Relaxed structures from a DFT study of interstitial H in amorphous In-Ga oxide (In:Ga = 1:1)

They can include metastable forms and reference structures, such as a clean host or a free molecule. Learned potentials proposed many of the starting structures, and made any amorphous part.

A periodic cell (Ga36HIn36O108, charge +1), relaxed in HSE06:
181
Lattice="13.2129 0 0 0 13.2129 0 0 0 13.2129" pbc="T T T"
O 11.861 11.648 0.052
O 5.754 0.225 0.209
Ga 13.198 5.17 0.195
O 2.735 7.883 0.193
In 8.179 8.348 0.163
O 1.982 10.975 0.164
O 8.864 11.996 0.223
O 12.802 3.412 0.254
In 4.665 2.117 0.51
Ga 12.64 0.054 0.608
O 2.781 0.934 0.638
O 6.311 3.588 0.596
O 10.017 7.553 0.821
O 11.129 1.151 0.876
Ga 2.872 6.225 0.958
In 13.148 10.237 1.011
O 6.711 7.244 1.129
In 10.057 5.479 1.19
In 3.072 9.584 1.325
O 1.241 5.629 1.505
Ga 2.39 12.513 1.531
O 3.509 3.506 1.67
Ga 6.709 0.199 1.772
O 8.261 1.306 1.757
O 4.5 6.01 1.862
O 8.715 9.572 1.867
Ga 8.89 11.387 1.947
O 0.522 12.207 1.891
O 0.181 1.414 2.085
In 11.873 2.819 2.083
O 3.767 11.459 2.172
O 8.344 5.026 2.264
In 2.032 2.304 2.397
In 7.361 3.204 2.398
Ga 10.169 8.57 2.416
O 1.265 9.312 2.42
O 11.449 4.815 2.54
O 11.647 9.614 2.511
O 5.603 1.457 2.575
Ga 5.56 7.445 2.557
O 4.507 8.884 2.634
O 7.303 12.033 2.813
O 10.183 12.21 2.987
Ga 4.197 4.359 3.2
O 2.49 0.411 3.334
Ga 1.108 5.312 3.33
O 0.658 3.554 3.553
O 9.9 7.206 3.57
In 9.329 0.782 3.654
O 5.965 4.192 3.684
In 0.366 0.216 3.772
O 10.902 2.107 3.794
In 4.768 10.649 3.762
O 2.876 5.493 3.889
In 8.153 6.094 4.004
O 0.065 6.561 4.114
In 4.41 0.939 4.219
O 6.363 7.093 4.174
In 0.621 8.608 4.217
In 11.262 10.782 4.231
O 8.341 2.672 4.263
O 3.463 2.818 4.274
In 11.345 5.962 4.479
O 6.461 9.815 4.589
O 9.361 10.35 4.821
O 12.801 11.961 4.912
In 7.516 11.544 5.068
O 5.257 12.45 5.067
Ga 10.204 3.172 5.175
O 9.523 4.986 5.15
O 2.363 7.69 5.218
O 11.99 8.928 5.186
O 8.56 0.028 5.467
O 0.227 1.4 5.511
Ga 0.335 3.225 5.47
In 6.781 3.405 5.456
O 11.914 4.157 5.564
Ga 6.495 8.325 5.636
O 3.846 10.347 5.571
Ga 2.746 5.954 5.786
O 1.126 9.97 5.907
O 1.827 4.199 6.042
O 8.295 7.856 6.029
O 5.186 2.121 6.056
Ga 3.564 3.226 6.119
Ga 2.715 9.141 6.245
O 4.369 4.965 6.311
O 7.202 5.237 6.418
Ga 9.083 9.495 6.393
Ga 0.778 11.68 6.372
O 10.368 1.881 6.577
O 11.185 6.69 6.745
Ga 4.232 11.848 6.661
O 2.415 12.583 6.681
O 7.668 10.505 6.947
O 7.576 2.259 7.019
Ga 11.907 8.418 6.953
In 9.068 6.232 7.126
O 5.468 7.723 7.085
Ga 8.928 0.707 7.214
In 12.224 1.129 7.317
Ga 5.689 5.874 7.29
O 10.524 9.585 7.546
O 13.145 3.07 7.628
O 2.334 6.148 7.6
Ga 5.976 1.273 7.653
O 2.95 2.503 7.743
In 11.809 4.708 7.711
O 12.994 12.405 7.703
O 4.528 0.155 7.83
O 9.807 4.503 7.972
O 2.924 8.732 7.992
O 4.958 10.775 8.007
Ga 2.763 0.665 8.063
O 7.279 13.149 8.139
O 13.185 8.529 8.235
O 10.225 12.806 8.153
In 1.705 4.183 8.333
Ga 1.507 7.504 8.46
In 8.134 3.465 8.586
Ga 4.634 9.075 8.621
Ga 10.351 11.068 8.725
O 0.126 5.578 8.831
In 6.878 11.137 8.802
O 6.185 5.137 8.95
O 8.365 6.949 8.992
O 9.018 1.661 9.135
O 6.169 2.241 9.326
O 1.855 0.386 9.587
O 12.195 1.055 9.576
O 8.801 10.528 9.58
O 6.27 9.134 9.658
In 0.094 12.46 9.811
Ga 10.434 0.849 9.948
O 3.159 4.682 9.886
In 4.975 3.721 10.142
O 11.607 10.951 10.102
In 8.482 8.616 10.25
In 7.491 0.683 10.286
Ga 7.461 5.884 10.291
O 1.382 7.574 10.301
In 12.983 9.141 10.42
O 3.779 9.187 10.435
O 1.079 10.743 10.368
O 8.526 4.283 10.46
O 11.763 4.342 10.648
Ga 12.833 5.909 10.579
O 11.75 7.403 10.661
O 6.512 12.162 10.757
O 1.368 2.836 11.013
O 9.563 12.928 11.099
Ga 10.141 3.953 11.319
In 3.07 7.315 11.404
Ga 5.481 9.157 11.412
In 2.797 10.823 11.429
O 3.666 12.705 11.416
O 10.554 2.132 11.469
O 6.311 4.74 11.514
In 2.34 1.057 11.613
In 12.646 2.422 11.554
Ga 2.45 4.203 11.553
O 7.951 7.075 11.625
O 3.925 2.7 11.79
O 0.951 5.441 11.842
O 5.129 7.382 11.788
O 9.872 9.102 11.915
O 7.76 1.795 12.027
In 10.338 11.148 11.971
O 7.235 9.678 12.081
H 7.395 10.629 12.146
Ga 5.281 12.231 12.127
O 0.27 0.525 12.173
Ga 7.551 3.571 12.357
Ga 11.258 7.821 12.47
O 4.732 10.485 12.533
O 3.475 5.407 12.594
O 12.69 8.976 12.613
O 9.244 4.174 12.942
In 9.394 0.848 13.035
O 11.659 6.034 13.025
In 5.641 5.856 13.155

A periodic cell (Ga36HIn36O108, charge +1), relaxed in r2SCAN:
181
Lattice="13.2129 0 0 0 13.2129 0 0 0 13.2129" pbc="T T T"
O 2.775 7.914 0.042
O 13.075 3.254 0.128
O 1.977 10.964 0.107
O 5.779 0.193 0.203
Ga 12.964 5.084 0.226
In 8.143 8.352 0.185
O 8.926 12.081 0.282
In 4.666 2.096 0.504
O 2.776 0.919 0.608
O 6.287 3.624 0.575
Ga 12.671 13.169 0.584
O 11.18 1.091 0.845
O 10.108 7.523 0.77
Ga 2.783 6.292 0.895
In 13.211 10.135 0.953
O 6.729 7.139 1.165
In 3.194 9.6 1.2
In 9.982 5.481 1.262
O 1.152 5.683 1.404
Ga 2.404 12.487 1.482
O 3.488 3.477 1.659
Ga 6.721 0.194 1.775
O 8.26 1.333 1.792
O 11.85 4.874 1.923
O 4.389 6.04 1.876
O 8.836 9.57 1.862
O 0.549 12.116 1.894
In 11.954 2.767 1.97
Ga 8.922 11.399 1.974
O 3.851 11.503 2.049
O 0.2 1.308 2.077
O 1.377 9.238 2.343
In 2.007 2.281 2.397
In 7.306 3.242 2.412
O 8.358 5.035 2.412
Ga 10.294 8.539 2.353
O 4.649 8.956 2.506
O 5.612 1.475 2.566
Ga 5.547 7.415 2.561
O 11.776 9.572 2.557
O 7.264 11.976 2.784
O 10.204 12.25 3.037
Ga 4.102 4.382 3.182
Ga 0.896 5.254 3.182
O 2.529 0.38 3.321
O 0.548 3.492 3.55
O 10.023 7.142 3.487
In 4.932 10.733 3.607
In 9.381 0.889 3.673
O 10.859 2.349 3.694
O 5.861 4.205 3.692
In 0.434 0.114 3.788
O 2.666 5.369 3.848
In 8.186 6.195 4.107
O 0.056 6.556 4.111
In 4.414 1.004 4.245
O 6.338 7.132 4.194
In 0.693 8.581 4.157
In 11.287 10.758 4.237
O 3.378 2.83 4.325
O 8.333 2.769 4.281
O 6.543 9.846 4.544
O 9.392 10.36 4.833
In 11.394 6.332 4.928
O 2.64 7.703 4.924
O 12.876 11.844 4.962
O 5.331 12.513 5.038
In 7.554 11.588 5.078
Ga 10.229 3.327 5.184
O 9.599 5.134 5.226
O 12.005 8.767 5.227
O 8.527 0.113 5.428
O 3.902 10.407 5.391
O 0.13 1.356 5.458
Ga 0.267 3.2 5.508
In 6.766 3.445 5.464
Ga 6.527 8.389 5.628
O 11.934 4.258 5.698
Ga 2.532 5.968 5.659
O 1.202 9.809 5.946
O 8.347 7.859 5.982
Ga 2.904 9.089 6.039
O 5.135 2.235 6.118
Ga 3.474 3.29 6.18
O 1.735 4.181 6.212
O 7.148 5.338 6.31
Ga 9.102 9.515 6.411
Ga 0.823 11.522 6.443
O 10.344 1.942 6.489
O 4.126 5.129 6.471
Ga 4.298 11.825 6.573
O 2.442 12.476 6.673
O 7.639 10.467 6.932
O 7.549 2.306 7.048
O 1.336 6.709 7
O 11.146 6.807 7.016
O 5.535 7.774 7.098
Ga 11.919 8.519 7.071
Ga 8.915 0.792 7.181
In 12.092 0.891 7.238
In 9.024 6.281 7.245
Ga 5.656 5.905 7.256
H 0.848 6.004 7.526
O 10.533 9.687 7.548
Ga 5.974 1.298 7.657
O 13.026 2.78 7.671
O 4.574 0.112 7.781
O 2.956 2.369 7.768
O 3.085 8.647 7.815
O 13.05 12.284 7.769
O 9.668 4.464 7.937
O 4.981 10.749 7.924
O 10.3 12.828 7.89
In 11.693 4.387 7.996
Ga 2.796 0.518 8.059
O 7.309 13.174 8.111
Ga 1.506 7.951 8.397
O 13.143 8.888 8.353
Ga 4.75 9.047 8.571
In 8.028 3.485 8.71
In 1.525 3.59 8.658
O 0.267 5.303 8.717
Ga 10.371 11.18 8.713
In 6.887 11.161 8.795
O 6.226 5.089 8.885
O 9.04 1.682 9.114
O 8.285 7.023 9.059
O 6.149 2.234 9.362
O 1.875 0.336 9.594
O 6.317 9.162 9.621
O 8.836 10.642 9.59
O 12.161 1.028 9.65
O 3.109 4.724 9.854
In 0.081 12.444 9.918
Ga 10.424 1.096 10.118
In 4.932 3.752 10.118
O 11.582 11.036 10.145
O 1.389 7.46 10.161
In 7.51 0.65 10.296
O 11.74 4.349 10.307
Ga 7.494 5.913 10.377
Ga 12.967 5.92 10.424
In 8.425 8.714 10.363
O 3.828 9.121 10.352
O 1.096 10.683 10.378
O 11.792 7.354 10.527
In 12.873 9.198 10.523
O 8.607 4.332 10.575
O 1.367 2.845 10.733
O 6.452 12.171 10.683
O 9.546 13.044 11.116
In 3.136 7.247 11.265
Ga 5.585 9.097 11.435
In 2.852 10.771 11.379
O 3.734 12.652 11.428
In 12.692 2.36 11.48
Ga 10.294 4.261 11.497
O 6.293 4.72 11.471
In 2.4 1.008 11.597
O 10.583 2.324 11.571
Ga 2.381 4.218 11.558
O 8.178 6.946 11.736
O 5.215 7.273 11.672
O 3.826 2.712 11.79
O 9.966 9.109 11.841
O 0.844 5.388 11.854
O 7.718 1.797 12.028
O 7.268 9.576 12.04
In 10.22 11.192 11.975
O 0.329 0.452 12.118
Ga 5.359 12.127 12.155
Ga 7.588 3.589 12.314
Ga 11.165 7.681 12.326
O 4.712 10.391 12.543
O 3.441 5.398 12.577
O 11.327 5.703 12.608
O 12.69 8.738 12.648
In 9.373 0.947 13.085
O 9.213 4.069 13.095
In 5.608 5.795 13.173
O 11.911 11.556 13.194

A periodic cell (Ga36HIn36O108, charge +1), relaxed in HSE06:
181
Lattice="13.2129 0 0 0 13.2129 0 0 0 13.2129" pbc="T T T"
O 13.067 3.247 0.136
O 2.762 7.905 0.095
O 1.987 10.938 0.136
O 5.779 0.205 0.202
Ga 12.962 5.072 0.228
In 8.138 8.348 0.17
O 8.949 12.07 0.28
In 4.659 2.095 0.51
O 2.781 0.909 0.622
O 6.291 3.601 0.575
Ga 12.675 13.171 0.588
O 11.184 1.099 0.82
O 10.091 7.52 0.764
Ga 2.789 6.255 0.891
In 13.188 10.145 0.966
O 6.725 7.138 1.141
In 9.985 5.477 1.222
In 3.137 9.573 1.276
O 1.156 5.662 1.409
Ga 2.403 12.477 1.486
O 3.478 3.463 1.672
Ga 6.713 0.199 1.778
O 8.252 1.33 1.795
O 8.814 9.565 1.848
O 11.825 4.852 1.903
O 4.402 6.024 1.853
O 0.549 12.13 1.888
In 11.942 2.761 1.967
Ga 8.913 11.394 1.97
O 0.184 1.313 2.098
O 3.81 11.468 2.099
Ga 10.269 8.54 2.346
In 1.997 2.269 2.385
In 7.301 3.244 2.412
O 8.378 5.022 2.387
O 1.323 9.245 2.377
Ga 5.551 7.401 2.54
O 4.637 8.934 2.53
O 11.726 9.601 2.535
O 5.596 1.465 2.567
O 7.258 11.975 2.775
O 10.176 12.256 3.046
Ga 4.102 4.356 3.194
Ga 0.924 5.258 3.194
O 2.518 0.395 3.331
O 0.567 3.499 3.546
O 10.028 7.157 3.499
In 4.925 10.712 3.628
In 9.364 0.895 3.673
O 10.835 2.351 3.68
O 5.862 4.191 3.691
In 0.438 0.123 3.791
O 2.69 5.379 3.855
In 8.216 6.181 4.069
O 0.048 6.545 4.109
In 4.409 1.003 4.24
O 6.386 7.125 4.155
In 0.693 8.566 4.192
In 11.284 10.765 4.223
O 3.392 2.824 4.337
O 8.314 2.772 4.275
O 6.529 9.848 4.582
O 9.401 10.352 4.824
In 11.394 6.324 4.924
O 12.882 11.841 4.936
O 2.612 7.698 4.957
O 5.307 12.513 5.022
In 7.572 11.579 5.061
Ga 10.233 3.324 5.18
O 9.602 5.131 5.207
O 12.023 8.783 5.224
O 8.513 0.114 5.417
O 3.894 10.402 5.401
O 0.107 1.365 5.452
Ga 0.268 3.205 5.49
In 6.766 3.447 5.468
Ga 6.532 8.35 5.609
O 11.93 4.252 5.697
Ga 2.544 5.954 5.679
O 8.345 7.874 6.002
O 1.204 9.816 5.955
O 5.143 2.248 6.13
Ga 2.899 9.091 6.055
Ga 3.472 3.284 6.187
O 1.733 4.174 6.195
O 7.146 5.328 6.325
Ga 9.103 9.528 6.41
Ga 0.826 11.532 6.422
O 10.337 1.931 6.475
O 4.129 5.119 6.481
Ga 4.304 11.829 6.566
O 2.446 12.466 6.677
O 7.692 10.542 6.935
O 7.554 2.31 7.05
O 11.139 6.822 6.988
O 1.384 6.679 7.052
O 5.533 7.764 7.08
Ga 11.923 8.527 7.066
Ga 8.912 0.781 7.172
In 12.082 0.902 7.23
In 9.024 6.288 7.236
Ga 5.658 5.902 7.268
O 10.544 9.701 7.532
H 0.893 5.979 7.577
Ga 5.977 1.308 7.662
O 2.909 2.345 7.738
O 13.001 2.777 7.687
O 13.056 12.307 7.741
O 4.575 0.121 7.768
O 3.091 8.662 7.828
O 9.678 4.476 7.916
O 5.006 10.76 7.911
O 10.302 12.83 7.891
In 11.698 4.393 7.996
Ga 2.798 0.506 8.057
O 7.313 13.192 8.121
Ga 1.522 7.947 8.417
O 13.15 8.864 8.357
Ga 4.744 9.078 8.583
In 1.505 3.549 8.675
In 8.057 3.477 8.693
O 0.275 5.281 8.73
Ga 10.366 11.178 8.71
In 6.9 11.174 8.79
O 6.226 5.107 8.903
O 9.053 1.681 9.12
O 8.307 7.031 9.05
O 6.155 2.247 9.361
O 1.882 0.328 9.595
O 6.309 9.176 9.62
O 8.834 10.628 9.577
O 12.172 1.001 9.674
O 3.112 4.641 9.825
In 0.094 12.429 9.874
Ga 10.434 1.087 10.122
In 4.948 3.751 10.131
O 11.59 11.033 10.129
O 1.419 7.467 10.177
In 7.523 0.667 10.289
O 11.703 4.39 10.279
Ga 7.504 5.909 10.349
Ga 12.952 5.906 10.432
In 8.421 8.715 10.362
O 3.82 9.158 10.364
O 1.096 10.694 10.41
O 8.595 4.328 10.545
O 11.824 7.372 10.538
In 12.884 9.206 10.524
O 1.347 2.832 10.747
O 6.456 12.204 10.668
O 9.563 13.038 11.123
In 3.126 7.314 11.314
Ga 5.59 9.125 11.436
In 2.852 10.788 11.415
O 3.723 12.664 11.44
In 12.697 2.321 11.518
Ga 2.379 4.218 11.534
Ga 10.282 4.252 11.464
O 6.295 4.721 11.482
In 2.397 1.012 11.601
O 10.604 2.332 11.553
O 8.145 6.958 11.711
O 5.186 7.313 11.697
O 3.818 2.709 11.803
O 0.836 5.366 11.848
O 9.972 9.111 11.831
O 7.753 1.798 12.02
O 7.28 9.573 12.032
In 10.242 11.187 11.976
Ga 5.363 12.153 12.137
O 0.352 0.458 12.151
Ga 7.582 3.583 12.319
Ga 11.179 7.694 12.328
O 3.434 5.413 12.546
O 4.733 10.426 12.525
O 11.348 5.724 12.605
O 12.685 8.768 12.65
In 9.373 0.92 13.087
O 9.211 4.1 13.05
In 5.604 5.815 13.148
O 11.914 11.563 13.197

A periodic cell (Ga36HIn36O108, charge +1), relaxed in r2SCAN:
181
Lattice="13.2129 0 0 0 13.2129 0 0 0 13.2129" pbc="T T T"
O 2.743 7.912 0.145
In 8.133 8.27 0.125
O 2.013 11.023 0.135
O 5.758 0.205 0.232
O 12.777 3.436 0.228
Ga 13.194 5.199 0.192
O 11.752 11.738 0.341
O 8.601 12.15 0.372
In 4.704 2.107 0.504
O 2.806 0.942 0.634
O 6.332 3.608 0.632
Ga 12.739 0.156 0.67
O 10.035 7.565 0.778
O 11.158 1.192 0.91
Ga 2.867 6.273 0.94
In 0.037 10.231 1
In 10.12 5.47 1.067
H 11.151 11.764 1.105
O 6.798 7.123 1.245
In 3.201 9.626 1.228
O 1.243 5.656 1.496
Ga 2.455 12.523 1.537
Ga 6.781 0.185 1.743
O 3.561 3.523 1.655
O 8.319 1.316 1.777
O 8.712 9.548 1.837
O 4.483 6.027 1.876
O 0.606 12.215 1.931
Ga 8.771 11.339 2.032
O 0.223 1.439 2.079
In 11.912 2.877 2.105
O 3.861 11.494 2.144
O 8.46 4.954 2.204
Ga 10.218 8.593 2.345
In 2.087 2.33 2.415
In 7.398 3.177 2.419
O 1.38 9.319 2.395
O 11.512 4.903 2.496
O 11.71 9.619 2.485
O 5.682 1.468 2.582
Ga 5.562 7.431 2.587
O 4.57 8.907 2.609
O 7.24 12.03 2.897
O 10.199 12.168 2.895
Ga 4.231 4.393 3.19
O 2.554 0.42 3.342
Ga 1.119 5.342 3.322
O 0.656 3.577 3.534
O 9.935 7.274 3.555
In 9.4 0.772 3.651
O 6.016 4.239 3.684
In 0.427 0.224 3.787
O 10.948 2.133 3.807
In 8.188 6.159 3.831
In 4.814 10.665 3.76
O 2.889 5.508 3.883
O 0.097 6.584 4.141
In 4.471 0.944 4.221
O 3.491 2.844 4.248
O 6.349 7.034 4.214
In 0.669 8.636 4.186
In 11.275 10.768 4.228
O 8.385 2.663 4.296
In 11.351 6.001 4.474
O 6.494 9.788 4.597
O 9.352 10.33 4.778
O 12.786 11.99 4.913
O 9.447 5.035 5.132
In 7.499 11.555 5.128
O 5.319 12.454 5.12
Ga 10.196 3.193 5.189
O 2.408 7.713 5.212
O 12.013 8.934 5.168
O 0.285 1.434 5.506
Ga 0.337 3.263 5.456
In 6.788 3.416 5.461
O 11.899 4.18 5.549
O 8.684 13.176 5.469
Ga 6.485 8.303 5.643
O 3.883 10.35 5.576
Ga 2.776 5.974 5.776
O 1.157 9.999 5.873
O 5.179 2.116 6.04
O 1.839 4.223 6.034
O 8.284 7.81 6
Ga 3.564 3.235 6.103
O 4.413 4.965 6.265
Ga 2.734 9.156 6.264
Ga 9.094 9.45 6.345
Ga 0.796 11.699 6.355
O 10.396 1.873 6.57
O 11.21 6.695 6.719
Ga 4.25 11.841 6.684
O 2.443 12.601 6.662
O 7.199 4.977 6.835
O 7.595 2.137 6.941
Ga 11.938 8.42 6.938
O 7.709 10.472 6.975
In 9.084 6.196 7.088
O 5.462 7.713 7.086
Ga 8.961 0.688 7.212
In 12.262 1.168 7.318
Ga 5.622 5.868 7.387
O 10.506 9.531 7.535
Ga 5.984 1.253 7.62
O 13.18 3.104 7.626
O 2.425 6.157 7.609
In 11.857 4.75 7.738
O 13.029 12.457 7.672
O 2.983 2.518 7.751
O 4.541 0.145 7.865
O 9.871 4.463 7.905
O 2.935 8.752 8.012
O 4.969 10.756 8.03
Ga 2.773 0.675 8.063
O 0.019 8.542 8.192
O 10.213 12.774 8.204
O 7.274 13.118 8.163
In 1.73 4.205 8.345
In 8.15 3.468 8.443
Ga 1.523 7.484 8.469
Ga 4.676 9.03 8.624
Ga 10.417 11.014 8.724
O 0.177 5.652 8.838
In 6.889 11.111 8.812
O 8.329 6.858 8.95
O 9.039 1.673 9.094
O 5.863 5.396 9.145
O 6.179 2.313 9.246
O 1.87 0.386 9.593
O 12.193 1.052 9.59
O 6.347 9.096 9.638
O 8.836 10.507 9.637
In 0.1 12.432 9.794
Ga 10.418 0.771 9.912
O 3.1 4.707 9.928
O 11.761 10.923 9.932
In 4.926 3.724 10.149
In 8.507 8.477 10.217
In 7.464 0.765 10.259
Ga 7.36 5.837 10.282
O 1.411 7.607 10.312
O 1.176 10.747 10.33
O 8.462 4.239 10.354
O 3.894 9.151 10.438
In 12.997 9.196 10.393
O 11.744 4.35 10.538
Ga 12.807 5.945 10.594
O 11.737 7.457 10.615
O 6.683 12.122 10.845
O 1.37 2.803 11.037
O 9.435 12.973 11.118
Ga 10.104 3.935 11.179
O 10.537 2.114 11.432
In 3.138 7.282 11.361
In 2.876 10.815 11.387
O 3.792 12.694 11.382
In 12.632 2.4 11.521
O 6.29 4.676 11.538
Ga 5.594 9.129 11.452
In 2.385 1.017 11.612
Ga 2.411 4.198 11.588
O 7.995 6.931 11.629
O 3.933 2.675 11.786
O 0.939 5.444 11.831
In 8.867 11.075 11.778
O 5.194 7.362 11.871
O 9.809 9.112 11.862
O 7.716 1.79 12.059
O 7.273 9.669 12.102
O 0.281 0.487 12.193
Ga 5.371 12.159 12.174
Ga 7.553 3.568 12.362
Ga 11.243 7.927 12.421
O 3.475 5.39 12.609
O 12.724 9.019 12.602
O 4.733 10.435 12.59
O 9.271 4.163 12.845
O 11.689 6.084 12.918
In 9.439 0.904 13.032
In 5.661 5.79 13.207

A periodic cell (Ga36HIn36O108, charge +1), relaxed in HSE06:
181
Lattice="13.2129 0 0 0 13.2129 0 0 0 13.2129" pbc="T T T"
In 8.131 8.279 0.106
O 5.763 0.227 0.231
Ga 13.206 5.194 0.189
O 2.741 7.902 0.196
O 2.022 10.992 0.17
O 12.762 3.445 0.254
O 11.76 11.753 0.37
O 8.642 12.132 0.352
In 4.688 2.111 0.505
O 6.325 3.578 0.647
Ga 12.742 0.169 0.687
O 2.809 0.937 0.652
O 10.006 7.556 0.772
O 11.152 1.2 0.907
Ga 2.884 6.237 0.931
In 0.015 10.24 1.017
In 10.117 5.465 1.063
H 11.148 11.785 1.121
O 6.781 7.141 1.196
In 3.141 9.598 1.312
O 1.262 5.634 1.493
Ga 2.46 12.516 1.542
O 3.547 3.513 1.664
Ga 6.758 0.194 1.76
O 8.303 1.307 1.792
O 8.701 9.548 1.824
O 4.503 6.009 1.85
O 0.616 12.225 1.929
Ga 8.762 11.339 2.02
O 0.214 1.439 2.104
In 11.906 2.869 2.114
O 8.444 4.951 2.188
O 3.829 11.462 2.183
Ga 10.196 8.587 2.334
In 2.084 2.317 2.418
In 7.387 3.176 2.429
O 1.327 9.321 2.428
O 11.462 4.873 2.512
O 11.67 9.631 2.474
O 5.663 1.463 2.595
Ga 5.572 7.419 2.56
O 4.574 8.892 2.626
O 7.226 12.017 2.878
O 10.176 12.168 2.901
Ga 4.234 4.373 3.192
Ga 1.143 5.339 3.322
O 2.556 0.428 3.355
O 0.674 3.58 3.528
O 9.944 7.266 3.547
In 9.39 0.773 3.643
O 6.01 4.22 3.7
In 0.445 0.213 3.789
O 10.925 2.129 3.799
In 8.219 6.138 3.82
In 4.831 10.653 3.767
O 2.91 5.508 3.882
O 0.095 6.576 4.116
In 4.47 0.947 4.23
O 6.401 7.038 4.167
In 0.668 8.619 4.222
In 11.273 10.764 4.215
O 8.378 2.675 4.296
O 3.498 2.836 4.256
In 11.357 5.987 4.451
O 6.492 9.792 4.633
O 9.362 10.338 4.784
O 12.814 11.955 4.878
O 9.457 5.035 5.133
In 7.513 11.553 5.122
O 5.311 12.454 5.105
Ga 10.194 3.186 5.18
O 2.409 7.705 5.216
O 12.024 8.947 5.173
Ga 0.343 3.256 5.441
O 0.258 1.431 5.488
In 6.797 3.413 5.472
O 11.903 4.176 5.524
O 8.663 13.192 5.451
Ga 6.5 8.27 5.623
O 3.869 10.36 5.562
Ga 2.78 5.968 5.781
O 1.161 9.976 5.907
O 5.192 2.126 6.045
O 1.839 4.224 6.015
O 8.296 7.821 6.016
Ga 3.57 3.235 6.102
O 4.402 4.966 6.297
Ga 2.753 9.148 6.259
Ga 9.093 9.462 6.348
Ga 0.8 11.686 6.34
O 10.393 1.873 6.571
O 11.219 6.698 6.698
Ga 4.25 11.848 6.667
O 2.438 12.586 6.665
O 7.213 4.972 6.837
Ga 11.941 8.422 6.939
O 7.602 2.145 6.953
O 7.751 10.525 6.982
In 9.093 6.207 7.089
O 5.482 7.69 7.058
Ga 8.957 0.676 7.205
In 12.261 1.182 7.312
Ga 5.64 5.862 7.397
O 10.509 9.529 7.527
Ga 5.985 1.262 7.631
O 13.171 3.11 7.596
O 2.365 6.152 7.596
O 13.027 12.47 7.636
O 2.94 2.497 7.707
In 11.874 4.772 7.679
O 4.536 0.155 7.841
O 9.9 4.492 7.908
O 2.963 8.728 8.001
O 4.986 10.771 8.006
Ga 2.768 0.667 8.056
O 0.012 8.522 8.205
O 10.196 12.759 8.2
O 7.276 13.134 8.158
In 1.721 4.197 8.315
In 8.208 3.458 8.424
Ga 1.532 7.497 8.478
Ga 4.662 9.079 8.651
Ga 10.408 11.003 8.717
In 6.896 11.135 8.803
O 0.154 5.609 8.855
O 8.346 6.871 8.948
O 9.052 1.665 9.1
O 5.876 5.388 9.155
O 6.176 2.303 9.258
O 1.867 0.382 9.588
O 12.194 1.024 9.574
O 6.327 9.127 9.636
O 8.832 10.499 9.639
In 0.11 12.414 9.739
Ga 10.427 0.75 9.908
O 3.104 4.622 9.88
O 11.775 10.91 9.896
In 4.948 3.718 10.163
In 8.47 8.485 10.218
In 7.477 0.782 10.255
O 8.475 4.238 10.322
Ga 7.386 5.822 10.263
O 1.434 7.621 10.312
In 13.002 9.197 10.407
O 1.165 10.759 10.38
O 3.876 9.207 10.45
O 11.741 4.333 10.624
Ga 12.791 5.914 10.598
O 11.771 7.45 10.645
O 6.656 12.166 10.808
O 1.357 2.801 11.089
O 9.443 12.957 11.114
Ga 10.085 3.898 11.183
O 10.546 2.09 11.432
In 3.123 7.362 11.404
In 2.868 10.846 11.43
O 3.762 12.721 11.409
Ga 5.592 9.179 11.454
In 2.364 1.031 11.617
In 12.625 2.403 11.563
Ga 2.416 4.209 11.554
O 6.311 4.669 11.553
O 7.948 6.947 11.61
O 3.936 2.684 11.794
O 0.938 5.441 11.825
O 9.812 9.093 11.849
In 8.911 11.059 11.772
O 5.164 7.419 11.876
O 7.754 1.795 12.053
O 7.296 9.68 12.077
O 0.284 0.516 12.228
Ga 5.37 12.202 12.152
Ga 7.544 3.554 12.406
Ga 11.252 7.926 12.433
O 3.478 5.416 12.566
O 12.709 9.045 12.614
O 4.759 10.487 12.568
O 9.258 4.176 12.837
In 9.445 0.881 13.031
O 11.709 6.112 12.982
In 5.66 5.833 13.159
